Relaxed point defects in InZnNS (Pca21)

Each is one defect in a periodic cell, named by the atoms that it adds and removes. Nearby atoms may have rearranged, and its site needn't be the most stable one. Unless it was free, the lattice is the bulk crystal's, which may come from another functional.

One N vacancy (In16N15S16Zn16, charge -3), loosely relaxed in r2SCAN:
63
Lattice="-6.3546 -7.3239 5.984 6.3546 -7.3239 5.984 -6.3546 7.3239 5.984" pbc="T T T"
S 0.527 -2.621 2.18
In -0.78 -0.455 3.152
S -0.527 -4.593 5.117
S -3.775 -2.751 5.144
N 2.649 -6.466 5.289
N -0.559 -0.885 5.331
N -3.717 0.853 5.268
Zn -2.799 -4.785 5.78
Zn 3.543 -4.776 5.797
Zn -6.032 -2.587 5.834
Zn 0.361 -2.542 5.788
Zn -2.821 2.534 5.781
Zn -6 4.829 5.825
In 0.679 -6.589 6.131
In -2.524 -0.757 6.129
In -5.684 0.738 6.119
In -5.606 -6.568 6.265
S -2.495 -4.504 8.086
S 3.694 -4.548 8.126
S 0.605 -2.719 8.128
S -2.661 2.752 8.121
S -5.835 -2.893 8.168
N -2.596 -8.174 8.252
N 3.58 -8.236 8.252
N 0.518 -6.466 8.279
N -2.674 -0.85 8.277
N -5.822 0.856 8.271
Zn 2.767 -9.905 8.795
Zn -3.554 -9.81 8.777
Zn -6.757 -5.179 8.835
Zn -0.314 -4.756 8.794
Zn -3.551 -2.556 8.77
Zn -6.686 2.582 8.768
In -3.969 -6.542 8.986
In -0.666 -8.078 9.125
In 2.506 -6.583 9.09
In -6.998 -0.781 9.101
In -0.668 -0.738 9.111
In -3.842 0.746 9.13
S -0.582 -11.913 11.079
S -3.731 -10.062 11.113
S -0.534 -4.569 11.135
S -10.096 -2.736 11.132
S -3.728 -2.734 11.113
N -3.681 -6.478 11.23
S -6.922 -4.567 11.155
N -0.51 -0.816 11.25
N -10.005 0.868 11.177
N -0.503 -8.197 11.276
N -6.859 -0.858 11.252
Zn -2.823 -4.795 11.753
Zn -5.984 -2.543 11.785
In -2.501 -8.046 12.089
In -5.664 -6.61 12.06
In -8.858 -0.712 12.091
In -2.469 -0.73 12.124
S -2.589 -4.563 14.091
S -5.824 -2.775 14.11
N -2.61 -8.184 14.243
N -5.821 -6.48 14.218
Zn -3.523 -9.837 14.786
Zn -6.738 -4.818 14.75
In -3.832 -6.576 15.048

One N vacancy (In16N15S16Zn16, charge +1), relaxed in r2SCAN:
63
Lattice="-6.3546 -7.3239 5.984 6.3546 -7.3239 5.984 -6.3546 7.3239 5.984" pbc="T T T"
In -0.658 -0.745 3.138
S -0.577 -4.591 5.133
S -3.734 -2.726 5.132
N -3.714 -6.471 5.294
N -0.526 -0.848 5.275
N -3.716 0.846 5.278
Zn -2.828 -4.773 5.793
Zn 3.521 -4.792 5.772
Zn 0.354 -2.551 5.788
Zn -5.998 -2.523 5.767
Zn -2.843 2.536 5.793
Zn -5.999 4.777 5.792
In -5.685 -6.567 6.132
In 0.658 -6.581 6.108
In -2.514 -0.742 6.123
In -5.696 0.752 6.115
S -2.633 -4.613 8.131
S 3.744 -4.618 8.117
S -5.767 -2.748 8.11
S 0.559 -2.741 8.128
S -2.593 2.728 8.123
S -5.783 4.613 8.134
N -2.669 -8.172 8.261
N 3.735 -8.163 8.269
N 0.531 -6.474 8.259
N -2.63 -0.855 8.273
N -5.816 0.855 8.265
Zn -3.513 -9.881 8.788
Zn 2.856 -9.871 8.785
Zn -0.352 -4.79 8.79
Zn -6.768 -4.686 8.829
Zn -3.5 -2.547 8.792
Zn -6.715 2.539 8.785
In -0.685 -8.05 9.109
In -3.9 -6.591 9.073
In 2.494 -6.597 9.12
In -7.021 -0.74 9.103
In -0.655 -0.736 9.123
In -3.837 0.743 9.104
S -0.559 -11.914 11.141
S -3.741 -10.066 11.12
S -6.911 -4.611 11.124
S -0.572 -4.587 11.119
S -10.096 -2.74 11.112
S -3.739 -2.735 11.12
N -3.732 -6.481 11.223
N -0.543 -8.165 11.255
N -6.895 -0.858 11.251
N -0.525 -0.843 11.289
N -3.718 0.845 11.254
Zn -2.835 -4.796 11.753
Zn -5.993 -2.533 11.777
In -2.519 -8.072 12.091
In -5.677 -6.595 12.131
In -8.866 -0.757 12.095
In -2.52 -0.744 12.095
S -2.615 -4.601 14.096
S -5.782 -2.706 14.116
N -2.644 -8.179 14.245
N -5.815 -6.466 14.266
Zn -3.529 -9.865 14.763
Zn -6.684 -4.766 14.774
In -3.839 -6.581 15.102

One N vacancy (In16N15S16Zn16, charge -1), loosely relaxed in r2SCAN:
63
Lattice="-6.3546 -7.3239 5.984 6.3546 -7.3239 5.984 -6.3546 7.3239 5.984" pbc="T T T"
N -2.47 -0.811 2.346
In -0.423 -0.685 3.218
S -3.749 -2.741 5.148
S -0.589 -4.609 5.178
N -3.782 -6.455 5.299
N -3.721 0.845 5.263
N -0.573 -0.868 5.384
Zn 3.49 -4.749 5.741
Zn -2.769 2.522 5.707
Zn -6.016 -2.501 5.768
Zn -5.983 4.86 5.786
Zn -2.86 -4.8 5.852
Zn 0.316 -2.554 5.856
In 0.664 -6.607 6.126
In -2.546 -0.75 6.147
In -5.694 0.79 6.114
In -5.803 -6.322 6.194
S -2.607 2.68 8.044
S 3.716 -4.58 8.079
S -5.786 -2.715 8.103
S -5.787 4.522 8.1
S -2.715 -4.735 8.204
S 0.53 -2.763 8.179
N -2.638 -8.24 8.267
N 0.551 -6.49 8.278
N -2.651 -0.891 8.298
N -5.819 0.84 8.275
Zn -6.658 -4.891 8.414
Zn -3.526 -9.939 8.75
Zn 2.956 -9.826 8.815
Zn -0.402 -4.829 8.802
Zn -3.504 -2.605 8.8
Zn -6.716 2.516 8.82
In -0.674 -8.083 9.103
In 2.549 -6.6 9.099
In -7.033 -0.753 9.114
In -0.665 -0.712 9.125
In -3.842 0.709 9.119
In -4.043 -6.84 9.236
S -0.681 -11.733 10.934
S -6.87 -4.641 10.917
S -3.798 -10.025 11.112
S -0.557 -4.539 11.129
S -10.08 -2.744 11.119
S -3.716 -2.701 11.145
N -0.538 -8.129 11.257
N -6.921 -0.856 11.261
N -0.49 -0.758 11.272
N -3.712 0.846 11.27
N -3.677 -6.461 11.36
Zn -6.02 -2.568 11.71
Zn -2.812 -4.765 11.794
In -2.501 -8.066 12.138
In -5.684 -6.586 12.109
In -8.913 -0.715 12.109
In -2.447 -0.705 12.144
S -5.706 -2.686 14.05
S -2.605 -4.589 14.146
N -5.824 -6.453 14.247
N -2.661 -8.179 14.284
Zn -6.681 -4.729 14.669
Zn -3.545 -9.872 14.781
In -3.869 -6.572 15.126

One N vacancy (In16N15S16Zn16, charge -2, atomic moments summing to 0.6 μB), relaxed in r2SCAN:
63
Lattice="-6.3546 -7.3239 5.984 6.3546 -7.3239 5.984 -6.3546 7.3239 5.984" pbc="T T T"
S 0.515 -2.606 2.187
In -0.756 -0.449 3.194
S -0.53 -4.588 5.119
S -3.766 -2.743 5.145
N 2.648 -6.469 5.29
N -3.719 0.847 5.276
N -0.562 -0.885 5.356
Zn -2.793 -4.781 5.775
Zn 3.548 -4.78 5.786
Zn -6.033 -2.584 5.83
Zn 0.356 -2.547 5.805
Zn -2.836 2.535 5.799
Zn -5.998 4.82 5.828
In 0.675 -6.584 6.123
In -2.529 -0.757 6.146
In -5.69 0.739 6.121
In -5.545 -6.586 6.232
S 3.689 -4.568 8.124
S -2.535 -4.537 8.103
S 0.587 -2.724 8.143
S -2.645 2.74 8.137
N -2.606 -8.186 8.246
S -5.839 -2.892 8.171
N 3.628 -8.207 8.261
N 0.518 -6.47 8.272
N -2.667 -0.854 8.293
N -5.825 0.858 8.273
Zn 2.809 -9.892 8.79
Zn -3.56 -9.832 8.766
Zn -0.326 -4.766 8.797
Zn -3.558 -2.555 8.779
Zn -6.691 2.585 8.766
In -3.967 -6.569 8.932
Zn -6.812 -5.115 8.89
In -0.67 -8.074 9.124
In 2.496 -6.589 9.102
In -7.005 -0.782 9.092
In -0.661 -0.729 9.119
In -3.847 0.743 9.132
S -0.562 -11.939 11.104
S -3.74 -10.069 11.107
S -0.544 -4.578 11.134
S -10.095 -2.735 11.122
S -3.728 -2.72 11.119
N -3.717 -6.48 11.167
S -6.926 -4.555 11.197
N -6.859 -0.856 11.245
N -9.966 0.864 11.152
N -0.515 -8.194 11.276
N -0.5 -0.814 11.262
Zn -2.841 -4.801 11.711
Zn -5.98 -2.529 11.8
In -2.524 -8.053 12.054
In -5.678 -6.602 12.072
In -8.849 -0.726 12.08
In -2.466 -0.726 12.122
S -2.591 -4.57 14.058
S -5.804 -2.751 14.128
N -2.615 -8.183 14.208
N -5.812 -6.475 14.226
Zn -3.523 -9.837 14.769
Zn -6.713 -4.803 14.765
In -3.817 -6.571 15.034

One S vacancy (In16N16S15Zn16, charge +2), loosely relaxed in r2SCAN:
63
Lattice="-6.3546 -7.3239 5.984 6.3546 -7.3239 5.984 -6.3546 7.3239 5.984" pbc="T T T"
In -0.661 -0.854 3.128
S -0.569 -4.584 5.123
S -3.757 -2.742 5.194
N 2.644 -6.472 5.287
N -0.539 -0.854 5.275
N -3.71 0.863 5.273
Zn -2.822 -4.807 5.767
Zn 3.511 -4.775 5.781
Zn 0.349 -2.536 5.805
Zn -2.847 2.557 5.8
Zn -6.023 4.78 5.78
In -5.678 -6.611 6.122
In 0.68 -6.543 6.136
In -2.505 -0.716 6.111
In -5.684 0.751 6.099
S -2.64 -4.612 8.109
S 3.753 -4.54 8.115
S 0.569 -2.717 8.133
S -2.602 2.721 8.13
S -5.757 4.564 8.109
N -2.655 -8.168 8.279
N 3.714 -8.182 8.275
N -5.817 -6.539 8.269
N 0.553 -6.442 8.272
N -2.614 -0.83 8.261
N -5.796 0.823 8.258
Zn -3.502 -9.876 8.792
Zn 2.822 -9.859 8.804
Zn -0.334 -4.762 8.792
Zn -6.676 2.557 8.773
Zn -6.919 -5.116 8.901
Zn -3.112 -2.563 8.899
In -0.684 -8.003 9.074
In -3.858 -6.601 9.145
In 2.524 -6.582 9.111
In -0.622 -0.695 9.121
In -3.825 0.739 9.131
In -7.147 -0.481 9.211
S -3.75 -10.06 11.117
S -0.587 -4.593 11.117
S -6.923 -4.548 11.101
S -10.11 -2.731 11.124
S -3.783 -2.74 11.077
S -0.567 -11.924 11.154
N -10.072 0.842 11.246
Zn 0.336 -9.867 11.344
N -0.54 -8.163 11.251
N -3.716 -6.475 11.277
N -0.548 -0.851 11.263
N -6.908 -0.811 11.28
Zn -2.841 -4.787 11.791
Zn -6.027 -2.497 11.77
In -2.52 -8.078 12.09
In -5.694 -6.584 12.09
In -8.903 -0.751 12.126
In -2.517 -0.741 12.112
S -2.598 -4.573 14.121
S -5.794 -2.711 14.114
N -2.634 -8.162 14.247
N -5.82 -6.44 14.232
Zn -3.537 -9.831 14.804
Zn -6.713 -4.768 14.765
In -3.87 -6.543 15.083

One Zn vacancy (In16N16S16Zn15, charge -2), loosely relaxed in r2SCAN:
63
Lattice="-6.3546 -7.3239 5.984 6.3546 -7.3239 5.984 -6.3546 7.3239 5.984" pbc="T T T"
In -0.669 -0.743 3.13
S -3.739 -2.735 5.139
S -0.542 -4.551 5.153
N -0.532 -0.849 5.28
N -3.712 0.843 5.269
Zn -2.81 -4.796 5.769
Zn 3.523 -4.802 5.802
Zn -6.004 -2.538 5.81
Zn 0.357 -2.523 5.803
Zn -2.752 2.513 5.767
Zn -5.998 4.786 5.778
In 0.654 -6.665 6.11
In -5.71 -6.562 6.126
In -2.512 -0.749 6.118
In -5.688 0.744 6.111
S -2.606 -4.596 8.114
S 3.751 -4.593 8.131
S -5.779 -2.738 8.122
S 0.565 -2.729 8.141
S -2.611 2.719 8.135
S -5.79 4.584 8.124
N -2.645 -8.183 8.277
N 3.719 -8.186 8.268
N -5.816 -6.473 8.276
N 0.543 -6.481 8.271
N -2.633 -0.849 8.267
N -5.815 0.848 8.255
Zn -3.521 -9.877 8.781
Zn 2.748 -9.857 8.767
Zn -0.347 -4.802 8.779
Zn -6.707 2.523 8.809
Zn -6.69 -4.788 8.879
Zn -3.507 -2.538 8.858
In -0.631 -8.136 9.083
In -3.83 -6.586 9.112
In 2.518 -6.59 9.099
In -7.016 -0.759 9.148
In -0.659 -0.713 9.112
In -3.848 0.739 9.117
S -0.578 -11.903 11.116
S -3.736 -10.059 11.126
S -0.567 -4.593 11.116
S -10.105 -2.751 11.123
S -3.772 -2.727 11.128
S -6.899 -4.574 11.153
N -6.983 -0.718 11.221
N -0.535 -8.175 11.255
N -3.716 -6.462 11.261
N -0.533 -0.845 11.262
N -3.706 0.838 11.267
N -10.104 0.86 11.261
Zn -2.866 -4.729 11.753
In -2.512 -8.048 12.095
In -5.722 -6.52 12.08
In -2.538 -0.817 12.081
In -8.854 -0.743 12.099
S -5.793 -2.707 14.047
S -2.605 -4.59 14.117
N -2.642 -8.183 14.236
N -5.813 -6.457 14.252
Zn -6.649 -4.715 14.741
Zn -3.519 -9.865 14.778
In -3.833 -6.587 15.092

One Zn vacancy (In16N16S16Zn15, charge -1, atomic moments summing to 0.7 μB), loosely relaxed in r2SCAN:
63
Lattice="-6.3546 -7.3239 5.984 6.3546 -7.3239 5.984 -6.3546 7.3239 5.984" pbc="T T T"
In -0.669 -0.755 3.13
S -0.555 -4.625 5.143
S -3.744 -2.744 5.131
N -0.53 -0.879 5.28
N -3.71 0.836 5.28
Zn -2.831 -4.792 5.789
Zn 3.559 -4.795 5.792
Zn 0.36 -2.554 5.804
Zn -6.002 -2.541 5.814
Zn -2.749 2.5 5.773
Zn -5.995 4.782 5.782
In -5.715 -6.563 6.127
In -2.51 -0.764 6.117
In -5.687 0.749 6.104
In 0.741 -6.585 6.172
S -2.605 -4.601 8.123
S 3.753 -4.597 8.125
S -5.764 -2.764 8.136
S 0.564 -2.737 8.139
S -2.609 2.72 8.132
S -5.783 4.58 8.128
N -2.643 -8.186 8.297
N 3.719 -8.186 8.266
N -5.817 -6.482 8.276
N 0.543 -6.476 8.301
N -2.628 -0.852 8.266
N -5.81 0.845 8.258
Zn -3.52 -9.886 8.794
Zn 2.741 -9.851 8.756
Zn -0.353 -4.795 8.808
Zn -6.712 2.525 8.781
Zn -6.705 -4.811 8.887
Zn -3.48 -2.54 8.87
In -6.995 -0.796 9.03
In -0.631 -8.134 9.111
In -3.841 -6.582 9.122
In 2.534 -6.591 9.115
In -0.654 -0.711 9.109
In -3.833 0.739 9.109
S -0.553 -11.904 11.098
S -3.739 -10.065 11.13
S -0.58 -4.59 11.135
S -10.088 -2.756 11.119
S -3.799 -2.703 11.134
S -6.902 -4.56 11.156
N -7.045 -0.543 11.171
N -0.538 -8.179 11.275
N -3.725 -6.46 11.266
N -0.521 -0.849 11.258
N -3.678 0.841 11.261
N -10.089 0.85 11.259
Zn -2.888 -4.72 11.753
In -2.524 -8.046 12.09
In -5.732 -6.531 12.073
In -8.947 -0.768 12.141
In -2.517 -0.823 12.083
S -5.805 -2.68 14.011
S -2.613 -4.586 14.114
N -2.646 -8.183 14.241
N -5.815 -6.452 14.242
Zn -6.65 -4.704 14.716
Zn -3.523 -9.874 14.764
In -3.841 -6.578 15.083

One In vacancy (In15N16S16Zn16, charge -3), loosely relaxed in r2SCAN:
63
Lattice="-6.3546 -7.3239 5.984 6.3546 -7.3239 5.984 -6.3546 7.3239 5.984" pbc="T T T"
In -0.649 -0.712 3.115
S -0.525 -4.562 5.129
S -3.771 -2.721 5.12
N 2.643 -6.455 5.282
N -0.557 -0.867 5.299
N -3.721 0.846 5.269
Zn 3.631 -4.779 5.736
Zn -2.86 -4.778 5.775
Zn 0.367 -2.533 5.784
Zn -2.852 2.545 5.8
Zn -6.002 4.851 5.781
In 0.668 -6.577 6.106
In -2.524 -0.759 6.112
In -5.693 0.714 6.126
S -2.594 -4.577 8.124
S 3.744 -4.593 8.114
S -5.804 -2.709 8.118
S 0.585 -2.737 8.108
S -2.625 2.722 8.129
S -5.789 4.583 8.115
N -2.679 -0.846 8.245
N -2.625 -8.178 8.259
N 3.707 -8.166 8.26
N 0.535 -6.469 8.262
N -5.839 0.845 8.277
N -5.835 -6.466 8.488
Zn -3.537 -9.853 8.763
Zn 2.84 -9.859 8.768
Zn -6.677 -4.797 8.752
Zn -0.346 -4.77 8.79
Zn -3.541 -2.537 8.813
Zn -6.722 2.55 8.782
In -0.664 -8.069 9.102
In -3.876 -6.582 9.062
In 2.519 -6.575 9.097
In -7.061 -0.738 9.143
In -0.677 -0.735 9.111
In -3.855 0.734 9.122
S -3.738 -10.041 11.102
S -0.537 -4.63 11.124
S -10.097 -2.733 11.118
S -3.783 -2.743 11.132
N -0.647 -1 11.143
N -9.842 0.875 11.148
S -0.509 -12.004 11.162
S -6.972 -4.569 11.155
N -0.535 -8.184 11.251
N -3.684 -6.467 11.254
N -6.866 -0.868 11.28
Zn 0.256 -9.949 11.724
Zn -2.81 -4.774 11.755
Zn -6.012 -2.559 11.791
In -5.689 -6.565 12.042
In -2.517 -8.056 12.094
In -8.905 -0.687 12.085
In -2.434 -0.705 12.086
S -2.614 -4.58 14.087
S -5.785 -2.747 14.125
N -2.653 -8.186 14.229
N -5.831 -6.475 14.195
Zn -3.527 -9.873 14.764
Zn -6.703 -4.814 14.87
In -3.892 -6.593 15.133

One In vacancy (In15N16S16Zn16, charge -2, atomic moments summing to 0.7 μB), loosely relaxed in r2SCAN:
63
Lattice="-6.3546 -7.3239 5.984 6.3546 -7.3239 5.984 -6.3546 7.3239 5.984" pbc="T T T"
In -0.642 -0.702 3.116
S -0.556 -4.582 5.133
S -3.772 -2.719 5.127
N 2.646 -6.447 5.279
N -0.557 -0.876 5.298
N -3.722 0.853 5.278
Zn 3.639 -4.775 5.741
Zn -2.86 -4.751 5.804
Zn 0.36 -2.541 5.794
Zn -2.833 2.54 5.811
Zn -5.986 4.809 5.794
In 0.675 -6.57 6.117
In -2.523 -0.755 6.11
In -5.696 0.701 6.125
S -2.603 -4.57 8.137
S 3.738 -4.58 8.118
S -5.81 -2.714 8.118
S 0.577 -2.744 8.118
S -2.625 2.73 8.142
S -5.794 4.571 8.122
N -2.629 -8.179 8.274
N 3.709 -8.162 8.272
N 0.538 -6.468 8.269
N -2.673 -0.844 8.25
N -5.832 0.845 8.276
N -5.833 -6.477 8.424
Zn -6.68 -4.81 8.727
Zn -3.541 -9.855 8.781
Zn 2.825 -9.848 8.773
Zn -0.353 -4.777 8.792
Zn -3.551 -2.531 8.802
Zn -6.719 2.542 8.777
In -0.662 -8.069 9.108
In -3.897 -6.587 9.067
In 2.524 -6.561 9.105
In -7.04 -0.749 9.127
In -0.671 -0.726 9.066
In -3.852 0.743 9.119
S -3.737 -10.055 11.113
S -0.548 -4.619 11.127
S -6.957 -4.545 11.14
S -10.095 -2.737 11.118
S -3.75 -2.706 11.138
N -0.652 -1.045 11.122
N -9.785 0.875 11.111
S -0.495 -12.046 11.167
N -0.543 -8.203 11.255
N -3.689 -6.46 11.254
N -6.879 -0.85 11.277
Zn 0.25 -9.969 11.723
Zn -2.823 -4.768 11.762
Zn -6.011 -2.541 11.797
In -5.702 -6.556 12.021
In -2.522 -8.052 12.094
In -8.891 -0.737 12.115
In -2.444 -0.671 12.116
S -2.619 -4.574 14.101
S -5.798 -2.745 14.128
N -2.647 -8.179 14.238
N -5.839 -6.466 14.184
Zn -3.527 -9.867 14.76
Zn -6.713 -4.804 14.869
In -3.892 -6.582 15.063

One interstitial N atom (In16N17S16Zn16, charge +1, atomic moments summing to 1.4 μB), loosely relaxed in r2SCAN:
65
Lattice="-6.3546 -7.3239 5.984 6.3546 -7.3239 5.984 -6.3546 7.3239 5.984" pbc="T T T"
In -0.783 -1.076 3.287
S -3.739 -2.741 5.129
S -0.551 -4.605 5.151
N -3.716 0.847 5.278
N -0.574 -0.918 5.381
In -5.728 -6.469 5.761
Zn -2.811 -4.785 5.771
Zn 3.481 -4.762 5.754
Zn -5.981 -2.516 5.768
Zn -2.832 2.535 5.783
Zn -6.004 4.811 5.769
Zn 0.35 -2.589 5.892
In 0.674 -6.594 6.131
In -5.697 0.766 6.114
In -2.566 -0.747 6.166
N -6.057 -5.992 7.876
S -2.623 -4.619 8.123
S 3.622 -4.543 8.091
S -5.763 -2.625 8.103
S -2.626 2.715 8.103
S -5.768 4.551 8.107
S 0.549 -2.76 8.183
N -2.56 -8.228 8.261
N 3.716 -8.193 8.276
N 0.559 -6.498 8.274
N -2.669 -0.872 8.294
N -5.808 0.86 8.261
N -5.612 -6.9 8.689
Zn -3.505 -9.881 8.784
Zn 2.792 -9.879 8.771
Zn -0.341 -4.826 8.804
Zn -6.926 -4.445 8.778
Zn -3.511 -2.568 8.837
Zn -6.668 2.531 8.804
In -0.579 -8.132 9.098
In 2.53 -6.589 9.124
In -0.68 -0.761 9.055
In -7.017 -0.692 9.131
In -3.848 0.733 9.12
In -3.523 -6.632 9.267
S -0.642 -11.812 11.017
S -3.776 -10.024 11.112
S -6.925 -4.595 11.079
S -0.566 -4.574 11.121
S -10.099 -2.728 11.141
S -3.731 -2.74 11.144
N -0.522 -8.162 11.246
N -0.547 -0.837 11.218
N -10.046 0.864 11.199
N -6.898 -0.842 11.267
N -3.712 0.848 11.264
N -3.656 -6.474 11.366
Zn -6.005 -2.533 11.742
Zn -2.796 -4.763 11.846
In -2.466 -8.112 12.143
In -5.689 -6.61 12.054
In -8.879 -0.733 12.096
In -2.499 -0.727 12.11
S -2.569 -4.57 14.148
S -5.766 -2.768 14.06
N -5.818 -6.483 14.221
N -2.625 -8.188 14.272
Zn -6.725 -4.791 14.68
Zn -3.566 -9.826 14.811
In -3.817 -6.564 15.016

One interstitial N atom (In16N17S16Zn16, charge +3), loosely relaxed in r2SCAN:
65
Lattice="-6.3546 -7.3239 5.984 6.3546 -7.3239 5.984 -6.3546 7.3239 5.984" pbc="T T T"
In -0.996 -1.336 3.38
S -0.543 -4.592 5.125
S -3.726 -2.725 5.108
N -3.723 0.855 5.285
N -0.573 -0.926 5.377
In -5.695 -6.53 5.453
Zn -2.79 -4.762 5.732
Zn 3.482 -4.768 5.725
Zn -6.006 4.789 5.75
Zn -5.956 -2.517 5.764
Zn -2.879 2.547 5.826
Zn 0.383 -2.604 5.894
In 0.672 -6.585 6.126
In -5.708 0.771 6.108
In -2.589 -0.725 6.183
N -6.047 -5.986 8.004
S -2.605 -4.584 8.089
S 3.619 -4.59 8.078
S -5.75 -2.641 8.095
S -2.648 2.725 8.134
S -5.753 4.635 8.093
S 0.582 -2.78 8.172
N -5.802 0.876 8.249
N -2.559 -8.2 8.255
N 3.656 -8.214 8.252
N 0.558 -6.508 8.267
N -2.687 -0.869 8.294
Zn 2.695 -9.905 8.734
N -5.641 -6.804 8.659
Zn -3.488 -9.857 8.808
Zn -0.319 -4.827 8.788
Zn -6.637 2.556 8.786
Zn -3.511 -2.565 8.851
Zn -7.122 -4.143 8.994
In -0.698 -0.821 9.01
In -0.535 -8.167 9.088
In 2.509 -6.598 9.143
In -6.993 -0.663 9.133
In -3.854 0.742 9.127
In -3.231 -6.565 9.36
S -0.624 -11.835 11.055
S -3.759 -10.029 11.112
S -0.587 -4.579 11.098
S -10.101 -2.72 11.144
S -3.743 -2.745 11.141
N -0.51 -8.173 11.233
S -6.941 -4.607 11.172
N -0.571 -0.869 11.192
N -10.001 0.873 11.164
N -6.889 -0.838 11.262
N -3.715 0.848 11.265
N -3.646 -6.469 11.389
Zn -5.993 -2.517 11.748
Zn -2.798 -4.731 11.881
In -2.44 -8.157 12.148
In -5.677 -6.637 12.076
In -8.86 -0.736 12.083
In -2.523 -0.736 12.087
S -5.817 -2.811 14.052
N -5.808 -6.514 14.244
S -2.546 -4.547 14.157
N -2.594 -8.21 14.264
Zn -6.762 -4.834 14.688
Zn -3.561 -9.832 14.813
In -3.759 -6.567 14.954

One interstitial N atom (In16N17S16Zn16, charge -1), loosely relaxed in r2SCAN:
65
Lattice="-6.3546 -7.3239 5.984 6.3546 -7.3239 5.984 -6.3546 7.3239 5.984" pbc="T T T"
In -0.634 -0.694 3.16
S -3.625 -2.703 5.117
S -0.527 -4.605 5.173
N -0.532 -0.819 5.305
N -3.706 0.847 5.282
Zn -2.765 2.53 5.748
Zn -2.792 -4.778 5.792
Zn 3.222 -4.75 5.803
Zn -5.994 4.788 5.819
Zn -5.851 -2.623 5.919
Zn 0.286 -2.515 5.854
N -6.268 -4.558 6.047
In -5.533 -6.587 6.144
In -5.668 0.699 6.142
In 0.607 -6.66 6.183
In -2.488 -0.71 6.156
Zn -6.644 -4.727 8.144
S -2.592 -4.574 8.139
S 3.693 -4.558 8.078
S -2.659 2.74 8.072
S -5.794 4.607 8.148
S 0.541 -2.707 8.179
N -2.603 -8.195 8.301
N 3.756 -8.127 8.267
N -5.738 -6.516 8.299
N 0.525 -6.498 8.326
S -5.659 -2.59 8.289
N -2.585 -0.803 8.308
N -5.817 0.873 8.283
Zn -3.532 -9.869 8.798
Zn 2.895 -9.832 8.765
Zn -0.345 -4.793 8.813
Zn -6.663 2.564 8.814
Zn -3.413 -2.506 8.875
In -3.793 -6.578 9.145
In 2.526 -6.573 9.123
In -3.847 0.748 9.133
In -0.632 -8.137 9.167
In -7.008 -0.712 9.153
In -0.621 -0.623 9.155
S -1.079 -12.111 10.8
S -6.897 -4.62 11.019
S -3.853 -9.976 11.127
S -0.52 -4.613 11.147
S -10.097 -2.747 11.124
S -3.645 -2.719 11.189
N -9.946 0.825 11.231
N -0.469 -8.287 11.313
N -3.634 -6.474 11.287
N -6.894 -0.914 11.289
N -0.459 -0.814 11.293
N -3.83 0.8 11.281
Zn -5.97 -2.616 11.708
Zn -2.768 -4.784 11.804
In -2.465 -8.106 12.114
In -5.651 -6.542 12.056
In -8.845 -0.801 12.13
In -2.449 -0.643 12.104
S -2.559 -4.576 14.135
S -5.723 -2.726 14.084
N -5.747 -6.438 14.207
N -2.609 -8.18 14.257
Zn -6.69 -4.755 14.63
Zn -3.537 -9.839 14.784
In -3.792 -6.565 15.074

One interstitial N atom (In16N17S16Zn16, charge -3), loosely relaxed in r2SCAN:
65
Lattice="-6.3546 -7.3239 5.984 6.3546 -7.3239 5.984 -6.3546 7.3239 5.984" pbc="T T T"
In -0.55 -0.785 3.122
S -0.506 -4.484 4.95
S -3.698 -2.766 5.15
N 2.565 -6.468 5.31
N -0.523 -0.841 5.283
N -3.633 0.862 5.373
Zn -5.969 -2.498 5.67
Zn -6.004 4.767 5.698
Zn 0.329 -2.543 5.812
Zn -2.817 2.589 5.828
Zn 3.494 -4.822 5.853
In -5.681 0.747 6.03
In -5.669 -6.59 6.094
Zn -2.56 -5.03 6.068
In 0.528 -6.594 6.218
In -2.505 -0.785 6.158
N -1.407 -6.319 7.221
S -5.886 -2.666 8.045
S -5.808 4.541 8.032
S 0.501 -2.787 8.139
N -5.77 -6.48 8.249
S 3.836 -4.568 8.156
N -5.858 0.847 8.192
S -2.608 2.707 8.157
N 3.838 -8.216 8.294
S -2.898 -4.284 8.31
N -2.683 -0.768 8.306
N -2.776 -8.399 8.385
N 0.888 -6.531 8.41
Zn -0.485 -5.012 8.523
Zn -6.778 2.53 8.671
Zn 2.826 -9.84 8.818
Zn -6.604 -4.771 8.76
Zn -3.63 -10.01 8.894
Zn -3.729 -2.327 8.886
In -0.711 -7.904 8.951
In -3.712 -6.561 8.996
In -0.697 -0.75 9.101
In -7.085 -0.736 9.071
In -3.927 0.793 9.145
In 2.74 -6.595 9.215
S -0.568 -4.611 11.014
S -0.586 -11.92 11.116
S -6.898 -4.614 11.106
S -10.076 -2.712 11.105
N -6.867 -0.942 11.149
S -3.763 -10.096 11.215
N -0.54 -8.148 11.163
N -3.701 -6.471 11.201
S -3.75 -2.68 11.2
N -0.563 -0.847 11.249
N -10.086 0.835 11.233
Zn -2.809 -4.777 11.692
Zn -6.012 -2.561 11.772
In -2.492 -8.058 12.036
In -5.651 -6.585 12.081
In -2.534 -0.698 12.135
In -8.771 -0.666 12.221
S -2.681 -4.593 14.046
S -5.803 -2.732 14.118
N -2.704 -8.164 14.188
N -5.838 -6.485 14.231
Zn -3.562 -9.865 14.749
Zn -6.689 -4.779 14.768
In -3.86 -6.576 15.104
